Relaxed surfaces of HfGaNi2 (Fm-3m)

Miller indices refer to the conventional cell with roughly a = 6.1 Å. A slab's termination, or an adsorbate's site, needn't be the most stable one. Unless it was free, the lattice is the bulk crystal's, which may come from another functional.

A (110) slab (7 Ga, 7 Hf and 14 Ni atoms), relaxed in r2SCAN:
28
Lattice="4.2595 0 0 0 6.0239 0 0 0 27.7786" pbc="T T F"
Hf 0 0 7.37
Ga 0 3.012 7.508
Ni 2.13 1.578 7.608
Ni 2.13 4.446 7.608
Ni 0 1.388 9.518
Ni 0 4.636 9.518
Ga 2.13 0 9.577
Hf 2.13 3.012 9.651
Hf 0 0 11.731
Ga 0 3.012 11.745
Ni 2.13 1.522 11.775
Ni 2.13 4.502 11.775
Ga 2.13 0 13.889
Ni 0 1.46 13.889
Hf 2.13 3.012 13.889
Ni 0 4.564 13.889
Hf 0 0 16.048
Ni 2.13 1.522 16.003
Ga 0 3.012 16.034
Ni 2.13 4.502 16.003
Hf 2.13 3.012 18.128
Ga 2.13 0 18.201
Ni 0 1.388 18.26
Ni 0 4.636 18.26
Ni 2.13 1.578 20.171
Ni 2.13 4.446 20.171
Ga 0 3.012 20.271
Hf 0 0 20.409

A (111) slab (8 Ga, 8 Hf and 16 Ni atoms), relaxed in r2SCAN:
32
Lattice="4.2595 0 0 0 7.3777 0 0 0 28.9115" pbc="T T F"
Ga 0 2.5 7.716
Ni 2.13 1.369 8.56
Ni 0 4.849 8.568
Hf 0 7.366 9.109
Hf 2.13 3.746 9.17
Ni 2.13 6.202 10.028
Ni 0 2.392 10.234
Ga 2.13 1.211 10.986
Ga 0 4.909 10.999
Ni 2.13 3.654 11.787
Ni 0 7.37 11.753
Hf 2.13 6.127 12.669
Hf 0 2.453 12.753
Ni 2.13 1.194 13.575
Ni 0 4.921 13.638
Ga 0 7.367 14.44
Ga 2.13 3.699 14.471
Ni 0 2.495 15.336
Ni 2.13 6.145 15.273
Hf 2.13 1.236 16.159
Hf 0 4.939 16.243
Ni 0 0.035 17.124
Ni 2.13 3.697 17.158
Ga 0 2.478 17.925
Ga 2.13 6.157 17.913
Ni 2.13 1.296 18.678
Ni 0 4.865 18.883
Hf 0 7.32 19.741
Hf 2.13 3.701 19.803
Ni 2.13 6.218 20.343
Ni 0 2.32 20.351
Ga 2.13 1.189 21.195

A (331) slab (16 Ga, 16 Hf and 32 Ni atoms), relaxed in r2SCAN with the first 22 atoms held:
64
Lattice="8.519 0 0 2.1298 9.2834 0 0 0 26.0558" pbc="T T F"
Ni 2.13 5.375 11.3
Ni 6.389 5.375 11.3
Ga 4.26 3.909 11.646
Ga 8.519 3.909 11.646
Ni 2.13 2.443 11.991
Ni 6.389 2.443 11.991
Hf 4.26 0.977 12.337
Hf 8.519 0.977 12.337
Ni 4.26 8.795 12.682
Ni 8.519 8.795 12.682
Ga 2.13 7.329 13.028
Ga 6.389 7.329 13.028
Ni 4.26 5.863 13.373
Ni 8.519 5.863 13.373
Hf 2.13 4.397 13.719
Hf 6.389 4.397 13.719
Ni 4.26 2.932 14.064
Ni 8.519 2.932 14.064
Ga 2.13 1.466 14.41
Ga 6.389 1.466 14.41
Ni 0 0 14.755
Ni 4.26 0 14.755
Ga 4.267 2.731 7.676
Ni 2.226 1.345 8.103
Ni 6.295 1.341 8.109
Hf 2.128 9.242 8.119
Hf 6.393 9.192 8.097
Ni 4.245 7.787 8.686
Ni 8.537 7.77 8.683
Ga 2.145 6.377 8.913
Ga 6.379 6.366 8.913
Ni 4.265 4.892 9.283
Ni 8.526 5.067 9.353
Hf 2.089 3.457 9.483
Hf 6.442 3.459 9.478
Ni 8.524 1.872 9.793
Ni 4.272 1.94 10.014
Ga 2.125 0.483 10.304
Ga 6.4 0.48 10.304
Ni 2.14 8.369 10.531
Ni 6.379 8.372 10.524
Hf 4.262 6.844 10.977
Hf 8.517 6.873 11.001
Hf 4.257 7.814 15.078
Hf 8.521 7.785 15.055
Ni 2.14 6.286 15.531
Ni 6.379 6.289 15.525
Ga 4.264 4.891 15.752
Ga 8.509 4.895 15.752
Ni 2.117 3.435 16.042
Ni 6.385 3.502 16.262
Hf 4.3 1.917 16.573
Hf 8.467 1.916 16.578
Ni 6.382 0.308 16.703
Ni 2.125 0.483 16.773
Ga 2.14 8.292 17.143
Ga 6.374 8.281 17.143
Ni 4.274 6.871 17.37
Ni 8.502 6.888 17.373
Ni 8.613 4.034 17.947
Hf 6.391 5.416 17.937
Ni 4.163 4.029 17.953
Hf 2.126 5.466 17.959
Ga 2.122 2.644 18.38

A (311) slab (14 Ga, 14 Hf and 28 Ni atoms), relaxed in r2SCAN:
56
Lattice="4.2595 0 0 0 14.1272 0 0 0 27.7139" pbc="T T F"
Ni 2.13 4.967 8.146
Hf 0 14.104 8.051
Ga 0 8.942 8.175
Ga 2.13 2.257 8.419
Ni 0 11.418 8.357
Ni 0 6.502 8.612
Ni 2.13 7.704 8.811
Ni 2.13 12.878 8.887
Hf 0 4.039 9.222
Hf 2.13 10.33 9.367
Ni 0 1.622 9.837
Ga 2.13 5.736 10.344
Ga 0 12.648 10.379
Hf 2.13 0.52 10.82
Ni 2.13 3.162 10.802
Hf 0 7.703 10.797
Ni 0 10.254 10.931
Ni 2.13 12.07 11.601
Ni 0 5.156 11.651
Ga 0 2.639 12.082
Ga 2.13 9.638 12.17
Ni 0 0.045 12.33
Ni 2.13 7.061 12.442
Hf 2.13 4.482 13.012
Hf 0 11.564 13.1
Ni 2.13 1.755 13.153
Ni 0 8.831 13.205
Ga 0 6.421 13.857
Ga 2.13 13.485 13.857
Ni 0 4.012 14.509
Hf 0 1.279 14.614
Ni 2.13 11.088 14.561
Hf 2.13 8.361 14.702
Ni 2.13 5.782 15.272
Ni 0 12.797 15.384
Ga 2.13 3.205 15.544
Ga 0 10.204 15.632
Ni 2.13 0.773 16.113
Ni 0 7.686 16.063
Ni 0 2.589 16.783
Hf 0 5.14 16.917
Ni 2.13 9.681 16.912
Hf 2.13 12.323 16.894
Ga 0 0.195 17.335
Ga 2.13 7.107 17.369
Ni 0 11.221 17.877
Hf 2.13 2.513 18.347
Hf 0 8.804 18.492
Ni 2.13 14.092 18.827
Ni 2.13 5.139 18.903
Ni 0 6.341 19.102
Ga 2.13 10.586 19.295
Ni 0 1.425 19.357
Ga 0 3.901 19.539
Ni 2.13 7.876 19.568
Hf 0 12.866 19.663
